Relaxed structures: P-421m BaSe3(100) on Fm-3m MgS(100)

3 cells of BaSe3(100) on 7 of MgS(100), with [01-1] along [01-3]; the film is strained by +4.9% and −3.4% in the plane and +0.7% along its normal. The learned potential PET-MAD placed the film on the substrate, for up to three pairs of terminations. DFT then relaxed up to 6 Å on each side of the interface, with the rest of the substrate held and the rest of the film rigid, and the same atoms of each slab alone.

The interface (21 Ba, 49 Mg, 49 S and 63 Se atoms), relaxed in r2SCAN+rVV10:
182
Lattice="3.6629 7.3259 0 -10.9889 3.6629 0 0 0 57.6" pbc="T T F"
S -1.833 1.828 7.25
S -9.159 5.491 7.25
S -5.496 5.491 7.25
S -1.833 5.491 7.25
S 1.83 5.491 7.25
S -5.496 9.153 7.25
S -1.833 9.153 7.25
Mg -7.329 3.662 7.434
Mg -3.666 3.662 7.434
Mg -0.003 3.662 7.434
Mg -7.329 7.325 7.434
Mg -3.666 7.325 7.434
Mg -0.003 7.325 7.434
Mg 3.66 7.325 7.434
Mg -1.832 1.83 9.861
S -7.327 3.66 9.941
S -3.664 3.66 9.941
S -0.001 3.66 9.941
Mg -9.158 5.494 9.861
Mg -5.495 5.494 9.861
Mg -1.832 5.494 9.861
Mg 1.831 5.493 9.861
S -7.327 7.323 9.941
S -3.664 7.323 9.941
S -0.001 7.323 9.941
S 3.662 7.323 9.941
Mg -5.495 9.156 9.861
Mg -1.832 9.156 9.861
Mg 0 0 12.505
S -5.494 1.832 12.505
S -1.832 1.831 12.505
Mg -7.326 3.663 12.505
Mg -3.663 3.663 12.505
Mg 0 3.663 12.505
S -9.157 5.494 12.505
S -5.494 5.494 12.505
S -1.832 5.494 12.505
S 1.832 5.494 12.505
Mg -7.326 7.326 12.505
Mg -3.663 7.326 12.505
Mg 0 7.326 12.505
S -5.494 9.157 12.505
S 0 0 15.095
Mg -5.494 1.832 15.095
Mg -1.832 1.831 15.095
S -7.326 3.663 15.095
S -3.663 3.663 15.095
S 0 3.663 15.095
Mg -9.157 5.494 15.095
Mg -5.494 5.494 15.095
Mg -1.832 5.494 15.095
Mg 1.832 5.494 15.095
S -7.326 7.326 15.095
S -3.663 7.326 15.095
S 0 7.326 15.095
Mg -5.494 9.157 15.095
Mg 0 0 17.685
S -5.494 1.832 17.685
S -1.832 1.831 17.685
Mg -7.326 3.663 17.685
Mg -3.663 3.663 17.685
Mg 0 3.663 17.685
S -9.157 5.494 17.685
S -5.494 5.494 17.685
S -1.832 5.494 17.685
S 1.832 5.494 17.685
Mg -7.326 7.326 17.685
Mg -3.663 7.326 17.685
Mg 0 7.326 17.685
S -5.494 9.157 17.685
S -7.33 3.667 20.234
S 0.006 3.677 20.245
S -0.018 7.316 20.249
Mg -5.492 1.834 20.346
Mg -1.833 1.827 20.276
S -10.977 3.662 20.287
S -3.663 3.661 20.31
Mg -9.168 5.496 20.318
Mg -5.478 5.489 20.31
Mg -1.855 5.501 20.3
Mg 1.841 5.498 20.331
S -7.342 7.319 20.273
S -3.647 7.33 20.297
Mg -5.492 9.154 20.28
Mg -7.317 3.67 22.692
Mg -0.032 3.659 22.71
Mg 0.045 7.369 22.726
S -1.814 1.814 22.795
Mg -7.29 7.341 22.789
S -5.471 9.2 22.835
Mg -3.653 3.636 22.934
S -5.533 5.442 22.869
Mg -3.73 7.298 22.881
Mg 3.623 7.289 22.876
S 1.789 5.455 22.995
S -1.78 5.586 22.987
S -9.14 5.553 23.079
S -1.844 9.154 23.088
Se -2.425 3.963 25.435
Se -10.681 3.926 25.517
Se -4.73 7.595 25.528
Se -2.813 2.053 26.815
Se -5.114 5.64 26.85
Se -7.617 9.357 26.804
Ba 0.639 3.19 26.911
Ba -1.799 6.882 26.887
Ba -7.868 3.168 27.039
Se -7.084 6.09 28.148
Se 1.42 6.077 28.137
Se -4.702 2.4 28.235
Se -1.73 4.385 29.049
Se -10.296 4.405 29.08
Se -4.188 8.028 29.114
Ba -2.358 1.349 30.427
Ba -4.781 5.017 30.443
Ba -7.25 8.677 30.42
Se -7.39 2.546 30.547
Se 1.168 2.57 30.533
Se -1.267 6.209 30.514
Se -5.487 2.141 31.893
Se -7.929 5.804 31.893
Se 0.618 5.804 31.893
Se -10.888 3.829 32.729
Se -2.341 3.829 32.729
Se -4.783 7.492 32.729
Ba -7.861 3.188 34.13
Ba 0.686 3.187 34.13
Ba -1.756 6.851 34.13
Se -2.856 2.016 34.178
Se -5.298 5.679 34.178
Se -7.74 9.342 34.178
Se -4.735 2.422 35.57
Se -7.177 6.085 35.57
Se 1.369 6.085 35.57
Se -10.322 4.395 36.408
Se -1.775 4.395 36.408
Se -4.217 8.058 36.408
Ba -2.355 1.374 37.806
Se -7.358 2.553 37.845
Se 1.189 2.553 37.845
Ba -4.796 5.037 37.806
Se -1.253 6.216 37.845
Ba -7.239 8.7 37.806
Se -5.487 2.141 39.248
Se -7.929 5.804 39.248
Se 0.618 5.804 39.248
Se -10.888 3.829 40.084
Se -2.341 3.829 40.084
Se -4.783 7.492 40.084
Se -2.856 2.016 41.532
Ba -7.861 3.188 41.485
Ba 0.686 3.187 41.485
Se -5.298 5.679 41.532
Ba -1.756 6.851 41.485
Se -7.74 9.342 41.532
Se -4.735 2.422 42.924
Se -7.177 6.085 42.924
Se 1.369 6.085 42.924
Se -10.322 4.395 43.763
Se -1.775 4.395 43.763
Se -4.217 8.058 43.763
Se -7.362 2.583 45.145
Se 1.185 2.583 45.145
Se -1.257 6.246 45.145
Ba -2.337 1.42 45.18
Ba -4.779 5.083 45.18
Ba -7.221 8.746 45.18
Se -5.476 2.188 46.548
Se -7.917 5.851 46.548
Se 0.629 5.851 46.548
Se 0.001 0.138 47.587
Se -2.441 3.801 47.587
Se -4.883 7.464 47.587
Ba -7.801 3.243 48.624
Ba 0.746 3.243 48.624
Ba -1.697 6.905 48.624
Se -3.009 1.984 49.071
Se -5.451 5.647 49.071
Se -7.893 9.31 49.071
Se -4.949 2.355 50.344
Se -7.391 6.018 50.344
Se 1.156 6.018 50.344

The strained slab of P-421m BaSe3(100) alone (21 Ba and 63 Se atoms), relaxed in r2SCAN+rVV10:
84
Lattice="3.6629 7.3259 0 -10.9889 3.6629 0 0 0 38.4" pbc="T T F"
Se -10.717 3.97 6.713
Se -2.171 3.97 6.712
Se -4.614 7.633 6.713
Se -2.702 2.111 8.047
Se -5.144 5.773 8.048
Se -7.586 9.436 8.047
Ba -7.968 3.182 8.387
Ba 0.578 3.182 8.386
Ba -1.863 6.845 8.386
Se -4.631 2.479 9.456
Se -7.074 6.142 9.456
Se 1.474 6.141 9.456
Se -10.308 4.38 10.486
Se -1.761 4.38 10.486
Se -4.203 8.042 10.487
Ba -2.374 1.349 11.794
Ba -4.816 5.012 11.795
Ba -7.259 8.675 11.794
Se -7.377 2.554 11.919
Se 1.17 2.554 11.919
Se -1.272 6.217 11.918
Se -5.474 2.139 13.265
Se -7.916 5.802 13.265
Se 0.631 5.802 13.265
Se -10.875 3.826 14.101
Se -2.328 3.826 14.101
Se -4.77 7.489 14.101
Se -2.843 2.014 15.55
Ba -7.848 3.185 15.502
Ba 0.699 3.185 15.502
Se -5.285 5.677 15.55
Ba -1.743 6.848 15.502
Se -7.727 9.34 15.55
Se -4.722 2.419 16.942
Se -7.164 6.082 16.942
Se 1.383 6.082 16.942
Se -10.309 4.393 17.78
Se -1.762 4.393 17.78
Se -4.204 8.056 17.78
Ba -2.342 1.372 19.178
Se -7.345 2.55 19.217
Se 1.202 2.55 19.217
Ba -4.784 5.035 19.178
Se -1.24 6.213 19.217
Ba -7.226 8.698 19.178
Se -5.474 2.139 20.62
Se -7.916 5.802 20.62
Se 0.631 5.802 20.62
Se -10.875 3.826 21.456
Se -2.328 3.826 21.456
Se -4.77 7.489 21.456
Se -2.843 2.014 22.904
Ba -7.848 3.185 22.857
Ba 0.699 3.185 22.857
Se -5.285 5.677 22.904
Ba -1.743 6.848 22.857
Se -7.727 9.34 22.904
Se -4.722 2.419 24.296
Se -7.164 6.082 24.296
Se 1.383 6.082 24.296
Se -10.309 4.393 25.135
Se -1.762 4.393 25.135
Se -4.204 8.056 25.135
Se -7.348 2.581 26.517
Se 1.198 2.581 26.517
Se -1.244 6.244 26.517
Ba -2.324 1.418 26.552
Ba -4.766 5.081 26.552
Ba -7.208 8.744 26.552
Se -5.463 2.185 27.92
Se -7.904 5.848 27.92
Se 0.643 5.848 27.92
Se 0.014 0.136 28.959
Se -2.428 3.798 28.959
Se -4.87 7.461 28.959
Ba -7.788 3.24 29.996
Ba 0.758 3.24 29.996
Ba -1.683 6.903 29.996
Se -2.996 1.982 30.444
Se -5.438 5.645 30.444
Se -7.88 9.308 30.444
Se -4.936 2.353 31.716
Se -7.378 6.016 31.716
Se 1.169 6.016 31.716
